Relaxed structures from a DFT study of these cases:
- a 2-atom Ir cluster on bare rutile TiO2(110)
- a single Ir adatom on bare rutile TiO2(110)
- a 3-atom Ir cluster on bare rutile TiO2(110)
- a 4-atom Ir cluster on bare rutile TiO2(110)
- a 5-atom Ir cluster on bare rutile TiO2(110)
- a 6-atom Ir cluster on bare rutile TiO2(110)

They can include metastable forms and reference structures, such as a clean host or a free molecule. Learned potentials proposed many of the starting structures, and made any amorphous part.

A slab (H12Ir2O78Ti36, net moment 2 μB), relaxed in rev-vdW-DF2 with the first 54 atoms held:
128
Lattice="10.9719 0 0 3.3121 10.4601 0 0 0 28.6" pbc="T T F"
H 0.693 0.504 2
H 3.074 2.247 2
H 5.455 3.991 2
H 7.836 5.734 2
H 10.216 7.477 2
H 12.597 9.221 2
H 6.2 1.511 2.433
O 2.484 1.582 2.391
O 4.865 3.325 2.391
H 8.581 3.255 2.433
H 10.962 4.998 2.433
O 7.245 5.068 2.391
H 2.371 6.741 2.433
O 9.626 6.812 2.391
H 4.751 8.485 2.433
O 12.007 8.555 2.391
H 7.132 10.228 2.433
O 3.415 10.298 2.391
O 6.676 0.872 3.001
O 9.057 2.615 3.001
O 11.438 4.358 3.001
O 2.846 6.102 3.001
O 5.227 7.845 3.001
O 7.608 9.588 3.001
Ti 0 0 4.27
Ti 5.486 0 4.27
O 9.032 0.152 4.27
O 4.321 1.591 4.27
Ti 2.381 1.743 4.27
Ti 7.867 1.743 4.27
O 11.413 1.895 4.27
O 6.701 3.335 4.27
Ti 4.761 3.487 4.27
Ti 10.247 3.487 4.27
O 2.821 3.639 4.27
O 9.082 5.078 4.27
Ti 1.656 5.23 4.27
Ti 7.142 5.23 4.27
O 5.202 5.382 4.27
O 11.463 6.822 4.27
Ti 4.037 6.973 4.27
Ti 9.523 6.973 4.27
O 7.583 7.125 4.27
O 2.871 8.565 4.27
Ti 6.417 8.717 4.27
Ti 11.903 8.717 4.27
O 9.964 8.869 4.27
O 5.252 10.308 4.27
O 6.676 0.872 5.538
O 9.057 2.615 5.538
O 11.438 4.358 5.538
O 2.846 6.102 5.538
O 5.227 7.845 5.538
O 7.608 9.588 5.538
O 2.407 1.736 6.322
O 4.786 3.477 6.321
O 7.16 5.215 6.321
O 9.538 6.957 6.322
O 11.926 8.707 6.323
O 3.331 10.447 6.323
Ti 1.236 0.859 7.469
Ti 3.632 2.62 7.495
Ti 5.985 4.332 7.549
Ti 8.328 6.058 7.495
Ti 10.729 7.811 7.469
Ti 13.126 9.564 7.487
O 8.644 0.693 7.583
O 4.741 1.027 7.595
O 11.022 2.436 7.579
O 7.125 2.767 7.583
O 2.431 4.181 7.581
O 9.504 4.515 7.595
O 4.809 5.93 7.57
O 11.885 6.261 7.592
O 7.194 7.67 7.582
O 3.29 8.004 7.596
O 9.576 9.413 7.579
O 5.67 9.744 7.591
Ti 6.7 0.85 7.717
Ti 9.08 2.593 7.717
Ti 11.457 4.338 7.72
Ti 2.873 6.077 7.717
Ti 5.253 7.819 7.717
Ti 7.631 9.572 7.72
O 2.381 1.728 8.877
O 4.783 3.486 8.874
O 7.15 5.219 8.875
O 9.55 6.978 8.877
O 11.92 8.713 8.885
O 3.324 10.452 8.885
O 6.695 0.87 9.58
O 9.064 2.605 9.58
O 11.459 4.342 9.576
O 2.881 6.077 9.58
O 5.251 7.812 9.58
O 7.628 9.571 9.576
Ti 2.359 1.703 10.666
Ti 4.677 3.4 10.739
Ti 7.262 5.293 10.74
Ti 9.58 6.99 10.666
Ti 11.929 8.711 10.675
Ti 3.322 10.442 10.676
O 9.078 0.101 11.041
O 4.262 1.568 11.001
O 11.434 1.83 11.03
O 6.686 3.368 11.037
O 2.806 3.555 11.011
O 9.134 5.136 11.001
O 5.254 5.323 11.044
O 11.478 6.86 11.02
O 7.679 7.123 11.012
O 2.862 8.589 11.031
O 10.03 8.837 11.029
O 5.222 10.313 11.02
Ti 7.9 1.708 11.07
Ti 10.271 3.468 11.073
Ti 1.667 5.221 11.073
Ti 4.038 6.982 11.07
Ti 6.433 8.711 11.073
Ti 8.818 10.439 11.073
O 6.679 0.879 12.149
O 9.06 2.623 12.148
O 2.877 6.071 12.148
O 5.258 7.815 12.148
O 11.454 4.348 12.152
O 7.624 9.578 12.151
Ir 5.973 4.342 12.75
Ir 5.977 4.34 14.994

A slab (H12Ir3O78Ti36, net moment 1 μB), relaxed in r2SCAN+rVV10 with the first 54 atoms held:
129
Lattice="10.9719 0 0 3.3121 10.4601 0 0 0 28.6" pbc="T T F"
H 0.693 0.504 2
H 3.074 2.247 2
H 5.455 3.991 2
H 7.836 5.734 2
H 10.216 7.477 2
H 12.597 9.221 2
H 6.2 1.511 2.433
O 2.484 1.582 2.391
O 4.865 3.325 2.391
H 8.581 3.255 2.433
H 10.962 4.998 2.433
O 7.245 5.068 2.391
H 2.371 6.741 2.433
O 9.626 6.812 2.391
H 4.751 8.485 2.433
O 12.007 8.555 2.391
H 7.132 10.228 2.433
O 3.415 10.298 2.391
O 6.676 0.872 3.001
O 9.057 2.615 3.001
O 11.438 4.358 3.001
O 2.846 6.102 3.001
O 5.227 7.845 3.001
O 7.608 9.588 3.001
Ti 0 0 4.27
Ti 5.486 0 4.27
O 9.032 0.152 4.27
O 4.321 1.591 4.27
Ti 2.381 1.743 4.27
Ti 7.867 1.743 4.27
O 11.413 1.895 4.27
O 6.701 3.335 4.27
Ti 4.761 3.487 4.27
Ti 10.247 3.487 4.27
O 2.821 3.639 4.27
O 9.082 5.078 4.27
Ti 1.656 5.23 4.27
Ti 7.142 5.23 4.27
O 5.202 5.382 4.27
O 11.463 6.822 4.27
Ti 4.037 6.973 4.27
Ti 9.523 6.973 4.27
O 7.583 7.125 4.27
O 2.871 8.565 4.27
Ti 6.417 8.717 4.27
Ti 11.903 8.717 4.27
O 9.964 8.869 4.27
O 5.252 10.308 4.27
O 6.676 0.872 5.538
O 9.057 2.615 5.538
O 11.438 4.358 5.538
O 2.846 6.102 5.538
O 5.227 7.845 5.538
O 7.608 9.588 5.538
O 2.4 1.725 6.299
O 4.784 3.471 6.283
O 7.199 5.236 6.304
O 9.517 6.933 6.304
O 11.928 8.702 6.284
O 3.339 10.447 6.299
Ti 3.629 2.618 7.433
Ti 13.091 9.545 7.433
O 8.635 0.69 7.519
Ti 1.243 0.816 7.466
O 4.748 1.03 7.546
O 11.025 2.435 7.518
O 2.439 4.186 7.519
Ti 6.05 4.394 7.453
O 4.798 5.938 7.525
Ti 10.666 7.774 7.454
O 3.288 7.996 7.546
O 9.566 9.43 7.526
O 5.672 9.745 7.547
Ti 6.682 0.874 7.642
Ti 9.098 2.557 7.629
O 7.13 2.751 7.558
Ti 11.492 4.309 7.632
O 9.518 4.493 7.584
Ti 2.852 6.106 7.645
O 11.9 6.244 7.558
O 7.182 7.684 7.58
Ti 5.262 7.799 7.629
Ti 7.651 9.55 7.631
Ti 8.396 6.031 7.69
O 4.741 3.467 8.819
O 7.087 5.189 8.806
O 9.592 7.024 8.806
O 11.941 8.742 8.819
O 0.014 0.007 8.85
O 2.383 1.742 8.85
O 6.709 0.829 9.546
O 9.127 2.501 9.518
O 11.537 4.265 9.519
O 2.889 6.066 9.545
O 5.183 7.872 9.52
O 7.606 9.646 9.52
O 9.112 5.05 10.406
Ti 10.969 0.016 10.638
Ti 2.377 1.759 10.638
Ti 4.769 3.453 10.599
O 7.583 7.137 10.626
Ti 11.944 8.708 10.599
Ti 10.228 3.517 10.791
Ti 7.182 5.168 10.84
Ti 9.583 6.925 10.84
Ti 6.376 8.779 10.846
O 6.618 3.258 10.875
O 5.206 5.285 10.93
O 11.572 6.886 10.873
O 10.066 8.843 10.93
O 9.097 0.136 11.02
O 4.273 1.577 10.984
Ti 7.816 1.649 10.953
O 11.435 1.877 11.011
O 2.829 3.58 11.02
Ti 1.767 5.254 10.955
Ti 4.111 6.952 11.009
O 2.91 8.615 10.984
O 5.234 10.345 11.003
Ti 8.803 10.389 11.011
O 6.675 0.841 12.084
O 8.929 2.799 12.08
O 11.312 4.544 12.081
O 2.886 6.101 12.084
O 5.43 7.708 12.066
O 7.688 9.359 12.067
Ir 7.786 6.86 12.68
Ir 8.094 4.408 13.042
Ir 10.03 5.825 13.042

A slab (H12Ir3O78Ti36, net moment 3 μB), relaxed in r2SCAN+rVV10 with the first 54 atoms held:
129
Lattice="10.9719 0 0 3.3121 10.4601 0 0 0 28.6" pbc="T T F"
H 0.693 0.504 2
H 3.074 2.247 2
H 5.455 3.991 2
H 7.836 5.734 2
H 10.216 7.477 2
H 12.597 9.221 2
H 6.2 1.511 2.433
O 2.484 1.582 2.391
O 4.865 3.325 2.391
H 8.581 3.255 2.433
H 10.962 4.998 2.433
O 7.245 5.068 2.391
H 2.371 6.741 2.433
O 9.626 6.812 2.391
H 4.751 8.485 2.433
O 12.007 8.555 2.391
H 7.132 10.228 2.433
O 3.415 10.298 2.391
O 6.676 0.872 3.001
O 9.057 2.615 3.001
O 11.438 4.358 3.001
O 2.846 6.102 3.001
O 5.227 7.845 3.001
O 7.608 9.588 3.001
Ti 0 0 4.27
Ti 5.486 0 4.27
O 9.032 0.152 4.27
O 4.321 1.591 4.27
Ti 2.381 1.743 4.27
Ti 7.867 1.743 4.27
O 11.413 1.895 4.27
O 6.701 3.335 4.27
Ti 4.761 3.487 4.27
Ti 10.247 3.487 4.27
O 2.821 3.639 4.27
O 9.082 5.078 4.27
Ti 1.656 5.23 4.27
Ti 7.142 5.23 4.27
O 5.202 5.382 4.27
O 11.463 6.822 4.27
Ti 4.037 6.973 4.27
Ti 9.523 6.973 4.27
O 7.583 7.125 4.27
O 2.871 8.565 4.27
Ti 6.417 8.717 4.27
Ti 11.903 8.717 4.27
O 9.964 8.869 4.27
O 5.252 10.308 4.27
O 6.676 0.872 5.538
O 9.057 2.615 5.538
O 11.438 4.358 5.538
O 2.846 6.102 5.538
O 5.227 7.845 5.538
O 7.608 9.588 5.538
O 0.049 0.008 6.31
O 2.383 1.716 6.324
O 4.763 3.462 6.301
O 7.157 5.215 6.298
O 9.54 6.96 6.295
O 11.936 8.714 6.288
Ti 5.946 4.306 7.431
Ti 10.789 7.825 7.426
O 8.633 0.706 7.548
Ti 3.539 2.531 7.497
O 7.107 2.766 7.535
O 2.426 4.194 7.55
O 9.499 4.523 7.532
O 4.801 5.914 7.523
Ti 8.373 6.059 7.453
O 11.892 6.268 7.529
O 7.199 7.664 7.52
O 9.585 9.419 7.518
Ti 13.19 9.619 7.461
O 4.752 1.016 7.564
O 11.013 2.458 7.578
Ti 9.074 2.594 7.642
Ti 11.485 4.322 7.603
Ti 5.258 7.808 7.642
O 3.3 7.989 7.563
Ti 7.665 9.546 7.602
O 5.687 9.73 7.593
Ti 1.243 0.828 7.661
Ti 6.699 0.854 7.686
Ti 2.877 6.091 7.686
O 7.152 5.22 8.841
O 9.535 6.965 8.839
O 11.89 8.693 8.819
O 14.264 10.428 8.826
O 2.433 1.759 8.864
O 4.793 3.493 8.853
O 8.987 2.668 9.501
O 11.439 4.447 9.49
O 5.288 7.721 9.503
O 7.724 9.519 9.493
O 6.7 0.868 9.558
O 2.879 6.084 9.556
O 11.413 1.941 10.577
Ti 4.778 3.477 10.633
Ti 7.14 5.206 10.622
Ti 9.551 6.971 10.621
Ti 11.899 8.69 10.597
O 5.32 10.26 10.571
Ti 10.246 3.592 10.783
Ti 6.541 8.651 10.784
Ti 14.241 10.405 10.801
O 9.009 0.065 10.906
Ti 2.402 1.733 10.867
O 2.806 8.536 10.896
Ti 5.52 0.007 11.012
O 4.348 1.64 10.963
Ti 7.894 1.733 11.018
O 6.717 3.369 11.006
O 2.899 3.615 10.971
O 9.056 5.108 10.977
Ti 1.697 5.227 11.01
O 5.263 5.353 11.013
O 11.43 6.825 10.977
Ti 4.059 6.971 11.019
O 7.629 7.058 10.988
O 9.983 8.803 10.987
O 11.465 4.254 12.024
O 7.538 9.617 12.025
O 6.712 0.864 12.092
O 9.264 2.492 12.057
O 2.87 6.108 12.091
O 5.194 8.049 12.059
Ir 11.262 1.721 12.636
Ir 5.063 10.186 12.631
Ir 0.755 0.527 14.647

A slab (H12Ir3O78Ti36, net moment 1 μB), relaxed in r2SCAN+rVV10 with the first 54 atoms held:
129
Lattice="10.9719 0 0 3.3121 10.4601 0 0 0 28.6" pbc="T T F"
H 0.693 0.504 2
H 3.074 2.247 2
H 5.455 3.991 2
H 7.836 5.734 2
H 10.216 7.477 2
H 12.597 9.221 2
H 6.2 1.511 2.433
O 2.484 1.582 2.391
O 4.865 3.325 2.391
H 8.581 3.255 2.433
H 10.962 4.998 2.433
O 7.245 5.068 2.391
H 2.371 6.741 2.433
O 9.626 6.812 2.391
H 4.751 8.485 2.433
O 12.007 8.555 2.391
H 7.132 10.228 2.433
O 3.415 10.298 2.391
O 6.676 0.872 3.001
O 9.057 2.615 3.001
O 11.438 4.358 3.001
O 2.846 6.102 3.001
O 5.227 7.845 3.001
O 7.608 9.588 3.001
Ti 0 0 4.27
Ti 5.486 0 4.27
O 9.032 0.152 4.27
O 4.321 1.591 4.27
Ti 2.381 1.743 4.27
Ti 7.867 1.743 4.27
O 11.413 1.895 4.27
O 6.701 3.335 4.27
Ti 4.761 3.487 4.27
Ti 10.247 3.487 4.27
O 2.821 3.639 4.27
O 9.082 5.078 4.27
Ti 1.656 5.23 4.27
Ti 7.142 5.23 4.27
O 5.202 5.382 4.27
O 11.463 6.822 4.27
Ti 4.037 6.973 4.27
Ti 9.523 6.973 4.27
O 7.583 7.125 4.27
O 2.871 8.565 4.27
Ti 6.417 8.717 4.27
Ti 11.903 8.717 4.27
O 9.964 8.869 4.27
O 5.252 10.308 4.27
O 6.676 0.872 5.538
O 9.057 2.615 5.538
O 11.438 4.358 5.538
O 2.846 6.102 5.538
O 5.227 7.845 5.538
O 7.608 9.588 5.538
O 2.437 1.749 6.303
O 4.756 3.447 6.303
O 7.168 5.214 6.284
O 9.55 6.96 6.3
O 11.924 8.698 6.299
O 3.337 10.443 6.283
Ti 8.339 6.045 7.435
Ti 13.162 9.578 7.435
O 8.645 0.698 7.519
Ti 1.285 0.911 7.455
O 11.011 2.451 7.527
Ti 5.899 4.297 7.456
O 9.498 4.508 7.549
O 4.805 5.941 7.525
O 11.883 6.258 7.546
O 7.189 7.667 7.521
Ti 10.748 7.815 7.465
O 3.3 8.005 7.548
O 9.577 9.407 7.512
Ti 6.726 0.844 7.603
O 4.758 1.006 7.585
O 7.136 2.751 7.562
O 2.421 4.197 7.585
Ti 11.469 4.328 7.637
Ti 2.875 6.073 7.633
Ti 7.637 9.54 7.614
O 5.687 9.726 7.561
Ti 3.625 2.559 7.69
Ti 9.074 2.6 7.658
Ti 5.248 7.834 7.659
O 2.327 1.704 8.807
O 4.83 3.537 8.807
O 7.179 5.254 8.818
O 11.908 8.716 8.85
O 14.263 10.446 8.817
O 9.538 6.979 8.85
O 6.772 0.774 9.52
O 9.102 2.576 9.546
O 11.395 4.382 9.522
O 2.847 6.157 9.52
O 5.261 7.798 9.546
O 7.682 9.477 9.523
O 4.352 1.565 10.411
O 2.823 3.651 10.639
Ti 7.182 5.221 10.6
Ti 9.527 6.984 10.638
Ti 11.906 8.73 10.638
Ti 3.323 10.432 10.599
Ti 5.493 0.029 10.746
Ti 2.429 1.673 10.844
Ti 4.827 3.434 10.845
O 11.421 1.799 10.932
O 6.814 3.399 10.87
Ti 12.606 5.294 10.858
O 5.307 5.357 10.933
O 5.172 10.232 10.867
O 9.046 0.093 11.022
Ti 7.983 1.767 10.972
Ti 10.33 3.472 11.013
O 9.124 5.126 10.985
Ti 4.055 6.915 11.009
O 11.448 6.86 11.002
O 7.651 7.106 11.019
O 2.829 8.553 10.984
Ti 6.392 8.634 10.973
O 9.99 8.849 11.012
O 6.559 1.056 12.081
O 9.102 2.618 12.089
O 11.642 4.225 12.071
O 2.929 5.888 12.067
O 5.231 7.818 12.088
O 7.479 9.763 12.086
Ir 3.033 3.364 12.69
Ir 3.348 0.911 13.042
Ir 5.279 2.33 13.042

A slab (H12Ir3O78Ti36, net moment 1 μB), relaxed in r2SCAN+rVV10 with the first 54 atoms held:
129
Lattice="10.9719 0 0 3.3121 10.4601 0 0 0 28.6" pbc="T T F"
H 0.693 0.504 2
H 3.074 2.247 2
H 5.455 3.991 2
H 7.836 5.734 2
H 10.216 7.477 2
H 12.597 9.221 2
H 6.2 1.511 2.433
O 2.484 1.582 2.391
O 4.865 3.325 2.391
H 8.581 3.255 2.433
H 10.962 4.998 2.433
O 7.245 5.068 2.391
H 2.371 6.741 2.433
O 9.626 6.812 2.391
H 4.751 8.485 2.433
O 12.007 8.555 2.391
H 7.132 10.228 2.433
O 3.415 10.298 2.391
O 6.676 0.872 3.001
O 9.057 2.615 3.001
O 11.438 4.358 3.001
O 2.846 6.102 3.001
O 5.227 7.845 3.001
O 7.608 9.588 3.001
Ti 0 0 4.27
Ti 5.486 0 4.27
O 9.032 0.152 4.27
O 4.321 1.591 4.27
Ti 2.381 1.743 4.27
Ti 7.867 1.743 4.27
O 11.413 1.895 4.27
O 6.701 3.335 4.27
Ti 4.761 3.487 4.27
Ti 10.247 3.487 4.27
O 2.821 3.639 4.27
O 9.082 5.078 4.27
Ti 1.656 5.23 4.27
Ti 7.142 5.23 4.27
O 5.202 5.382 4.27
O 11.463 6.822 4.27
Ti 4.037 6.973 4.27
Ti 9.523 6.973 4.27
O 7.583 7.125 4.27
O 2.871 8.565 4.27
Ti 6.417 8.717 4.27
Ti 11.903 8.717 4.27
O 9.964 8.869 4.27
O 5.252 10.308 4.27
O 6.676 0.872 5.538
O 9.057 2.615 5.538
O 11.438 4.358 5.538
O 2.846 6.102 5.538
O 5.227 7.845 5.538
O 7.608 9.588 5.538
O 2.453 1.758 6.296
O 4.746 3.437 6.31
O 7.17 5.234 6.281
O 9.542 6.968 6.3
O 11.921 8.71 6.305
O 3.309 10.443 6.284
Ti 1.284 0.899 7.391
Ti 5.918 4.288 7.426
Ti 8.35 6.042 7.444
O 10.999 2.45 7.512
O 9.498 4.516 7.545
O 4.806 5.958 7.509
O 11.882 6.261 7.537
Ti 10.752 7.809 7.454
O 3.29 8.002 7.545
O 9.57 9.408 7.549
Ti 13.164 9.559 7.461
O 5.682 9.734 7.537
O 8.652 0.701 7.558
O 4.759 1.011 7.576
Ti 9.074 2.596 7.632
O 7.13 2.756 7.557
O 2.42 4.196 7.583
Ti 11.476 4.322 7.633
Ti 2.881 6.054 7.627
O 7.184 7.671 7.552
Ti 5.248 7.831 7.632
Ti 6.731 0.826 7.682
Ti 3.663 2.537 7.728
Ti 7.634 9.54 7.669
O 2.264 1.724 8.769
O 4.823 3.622 8.798
O 7.182 5.236 8.815
O 9.538 6.981 8.847
O 3.341 10.4 8.836
O 11.903 8.712 8.851
O 9.089 2.603 9.539
O 11.409 4.397 9.518
O 2.83 6.145 9.519
O 5.237 7.828 9.542
O 6.742 0.809 9.554
O 7.614 9.543 9.554
O 4.313 1.659 10.193
Ti 7.19 5.193 10.591
Ti 9.494 7.036 10.63
Ti 11.856 8.763 10.636
Ti 3.33 10.38 10.614
Ti 2.33 1.766 10.718
O 2.826 3.709 10.714
Ti 4.845 3.426 10.815
Ti 5.346 0.159 10.916
Ti 7.994 1.745 10.947
O 11.382 1.798 10.866
O 6.794 3.369 10.895
O 5.307 5.345 10.934
Ti 12.551 5.361 10.875
O 9.084 0.104 10.992
Ti 10.295 3.489 10.995
O 9.119 5.133 10.986
Ti 4.036 6.902 11
O 11.415 6.887 11.019
O 7.62 7.07 10.972
O 2.811 8.544 10.987
Ti 6.382 8.58 10.965
O 9.972 8.865 10.968
O 5.194 10.256 11.096
O 6.708 0.943 12.146
O 9.102 2.619 12.076
O 11.639 4.219 12.059
O 2.89 5.936 12.066
O 5.221 7.779 12.087
O 7.597 9.506 12.135
Ir 2.96 3.299 12.632
Ir 3.257 0.751 12.657
Ir 5.202 2.078 12.878

A slab (H12Ir3O78Ti36, net moment 3 μB), relaxed in r2SCAN+rVV10 with the first 54 atoms held:
129
Lattice="10.9719 0 0 3.3121 10.4601 0 0 0 28.6" pbc="T T F"
H 0.693 0.504 2
H 3.074 2.247 2
H 5.455 3.991 2
H 7.836 5.734 2
H 10.216 7.477 2
H 12.597 9.221 2
H 6.2 1.511 2.433
O 2.484 1.582 2.391
O 4.865 3.325 2.391
H 8.581 3.255 2.433
H 10.962 4.998 2.433
O 7.245 5.068 2.391
H 2.371 6.741 2.433
O 9.626 6.812 2.391
H 4.751 8.485 2.433
O 12.007 8.555 2.391
H 7.132 10.228 2.433
O 3.415 10.298 2.391
O 6.676 0.872 3.001
O 9.057 2.615 3.001
O 11.438 4.358 3.001
O 2.846 6.102 3.001
O 5.227 7.845 3.001
O 7.608 9.588 3.001
Ti 0 0 4.27
Ti 5.486 0 4.27
O 9.032 0.152 4.27
O 4.321 1.591 4.27
Ti 2.381 1.743 4.27
Ti 7.867 1.743 4.27
O 11.413 1.895 4.27
O 6.701 3.335 4.27
Ti 4.761 3.487 4.27
Ti 10.247 3.487 4.27
O 2.821 3.639 4.27
O 9.082 5.078 4.27
Ti 1.656 5.23 4.27
Ti 7.142 5.23 4.27
O 5.202 5.382 4.27
O 11.463 6.822 4.27
Ti 4.037 6.973 4.27
Ti 9.523 6.973 4.27
O 7.583 7.125 4.27
O 2.871 8.565 4.27
Ti 6.417 8.717 4.27
Ti 11.903 8.717 4.27
O 9.964 8.869 4.27
O 5.252 10.308 4.27
O 6.676 0.872 5.538
O 9.057 2.615 5.538
O 11.438 4.358 5.538
O 2.846 6.102 5.538
O 5.227 7.845 5.538
O 7.608 9.588 5.538
O 0.036 0.002 6.301
O 2.418 1.75 6.323
O 4.752 3.458 6.311
O 7.149 5.21 6.289
O 9.545 6.964 6.296
O 11.927 8.709 6.299
Ti 8.305 6.088 7.427
Ti 13.14 9.617 7.433
O 8.655 0.702 7.525
Ti 1.266 0.929 7.497
Ti 5.895 4.308 7.466
O 9.489 4.51 7.53
O 11.877 6.266 7.531
O 7.183 7.661 7.518
Ti 10.719 7.859 7.455
O 3.3 8.014 7.537
O 9.577 9.406 7.519
Ti 6.695 0.869 7.641
O 4.75 1.011 7.593
O 11.013 2.453 7.551
O 7.129 2.76 7.563
O 2.416 4.199 7.584
Ti 11.425 4.367 7.598
O 4.801 5.938 7.551
Ti 2.851 6.115 7.639
Ti 7.602 9.587 7.599
O 5.68 9.735 7.562
Ti 3.569 2.624 7.662
Ti 9.066 2.611 7.692
Ti 5.232 7.837 7.692
O 4.809 3.507 8.828
O 7.179 5.242 8.821
O 9.537 6.968 8.841
O 11.921 8.714 8.844
O 2.357 1.712 8.864
O 3.307 10.441 8.854
O 6.786 0.793 9.507
O 11.358 4.403 9.491
O 2.827 6.198 9.508
O 7.648 9.469 9.488
O 9.074 2.594 9.558
O 5.234 7.836 9.557
O 4.354 1.521 10.569
O 2.786 3.662 10.572
Ti 7.175 5.231 10.601
Ti 9.522 6.953 10.623
Ti 11.932 8.719 10.626
Ti 3.324 10.447 10.635
Ti 4.827 3.517 10.804
Ti 12.524 5.264 10.774
Ti 8.816 10.323 10.776
Ti 2.389 1.726 10.872
O 6.752 3.394 10.899
O 5.296 5.384 10.907
O 9.047 0.093 11.015
Ti 7.854 1.719 11.022
O 11.415 1.82 10.971
Ti 10.234 3.446 11.018
O 9.093 5.117 10.983
Ti 4.029 6.941 11.024
O 11.446 6.862 10.98
O 7.643 7.094 10.986
O 2.839 8.569 11.011
Ti 6.395 8.684 11.016
O 10.018 8.813 10.985
O 5.203 10.305 10.967
O 11.542 4.301 12.025
O 7.605 9.671 12.023
O 6.493 0.972 12.063
O 9.046 2.598 12.094
O 2.904 5.874 12.063
O 5.226 7.814 12.095
Ir 4.494 1.742 12.629
Ir 3.022 3.729 12.633
Ir 4.016 2.924 14.643

A slab (H12Ir3O78Ti36, net moment 3 μB), relaxed in r2SCAN+rVV10 with the first 54 atoms held:
129
Lattice="10.9719 0 0 3.3121 10.4601 0 0 0 28.6" pbc="T T F"
H 0.693 0.504 2
H 3.074 2.247 2
H 5.455 3.991 2
H 7.836 5.734 2
H 10.216 7.477 2
H 12.597 9.221 2
H 6.2 1.511 2.433
O 2.484 1.582 2.391
O 4.865 3.325 2.391
H 8.581 3.255 2.433
H 10.962 4.998 2.433
O 7.245 5.068 2.391
H 2.371 6.741 2.433
O 9.626 6.812 2.391
H 4.751 8.485 2.433
O 12.007 8.555 2.391
H 7.132 10.228 2.433
O 3.415 10.298 2.391
O 6.676 0.872 3.001
O 9.057 2.615 3.001
O 11.438 4.358 3.001
O 2.846 6.102 3.001
O 5.227 7.845 3.001
O 7.608 9.588 3.001
Ti 0 0 4.27
Ti 5.486 0 4.27
O 9.032 0.152 4.27
O 4.321 1.591 4.27
Ti 2.381 1.743 4.27
Ti 7.867 1.743 4.27
O 11.413 1.895 4.27
O 6.701 3.335 4.27
Ti 4.761 3.487 4.27
Ti 10.247 3.487 4.27
O 2.821 3.639 4.27
O 9.082 5.078 4.27
Ti 1.656 5.23 4.27
Ti 7.142 5.23 4.27
O 5.202 5.382 4.27
O 11.463 6.822 4.27
Ti 4.037 6.973 4.27
Ti 9.523 6.973 4.27
O 7.583 7.125 4.27
O 2.871 8.565 4.27
Ti 6.417 8.717 4.27
Ti 11.903 8.717 4.27
O 9.964 8.869 4.27
O 5.252 10.308 4.27
O 6.676 0.872 5.538
O 9.057 2.615 5.538
O 11.438 4.358 5.538
O 2.846 6.102 5.538
O 5.227 7.845 5.538
O 7.608 9.588 5.538
O 2.402 1.733 6.297
O 4.795 3.486 6.294
O 7.188 5.236 6.315
O 9.519 6.944 6.316
O 11.91 8.696 6.295
O 3.332 10.448 6.297
Ti 3.634 2.618 7.431
Ti 13.091 9.54 7.431
O 8.632 0.685 7.523
Ti 1.226 0.841 7.456
O 4.749 1.039 7.535
O 11.028 2.433 7.52
O 2.443 4.188 7.523
Ti 6.049 4.387 7.479
O 4.803 5.937 7.55
Ti 10.671 7.776 7.479
O 3.28 7.997 7.536
O 5.667 9.752 7.533
Ti 9.084 2.57 7.618
O 7.131 2.76 7.567
Ti 11.482 4.332 7.614
O 9.514 4.498 7.594
O 11.892 6.245 7.565
O 7.18 7.688 7.58
Ti 5.246 7.816 7.608
O 9.564 9.424 7.553
Ti 7.639 9.574 7.614
Ti 6.695 0.861 7.706
Ti 2.863 6.09 7.705
Ti 8.375 6.062 7.663
O 2.397 1.738 8.842
O 4.753 3.465 8.838
O 7.118 5.196 8.841
O 9.579 6.992 8.841
O 11.941 8.726 8.838
O 3.325 10.453 8.842
O 9.109 2.487 9.5
O 11.552 4.282 9.498
O 5.153 7.889 9.497
O 7.597 9.686 9.5
O 6.696 0.858 9.563
O 2.865 6.087 9.561
O 9.13 5.018 10.546
O 7.571 7.16 10.547
Ti 2.413 1.745 10.626
Ti 4.769 3.464 10.619
Ti 11.931 8.716 10.619
Ti 3.312 10.44 10.625
Ti 6.363 8.789 10.746
Ti 10.331 3.389 10.76
Ti 7.125 5.205 10.831
Ti 9.573 6.978 10.832
O 6.647 3.321 10.928
O 5.195 5.3 10.946
O 11.506 6.879 10.937
O 10.054 8.858 10.935
O 9.097 0.126 11.008
O 4.29 1.593 11.002
Ti 7.875 1.741 11.03
O 11.466 1.834 10.991
O 2.84 3.577 11.006
Ti 1.669 5.225 11.03
Ti 4.059 6.955 11.032
O 2.889 8.604 10.998
O 5.235 10.345 10.979
Ti 8.818 10.434 11.032
O 9.039 2.791 12.043
O 11.298 4.426 12.037
O 5.398 7.76 12.035
O 7.658 9.386 12.042
O 6.691 0.86 12.098
O 2.862 6.091 12.1
Ir 9.052 5.084 12.616
Ir 7.646 7.109 12.617
Ir 8.341 6.093 14.659
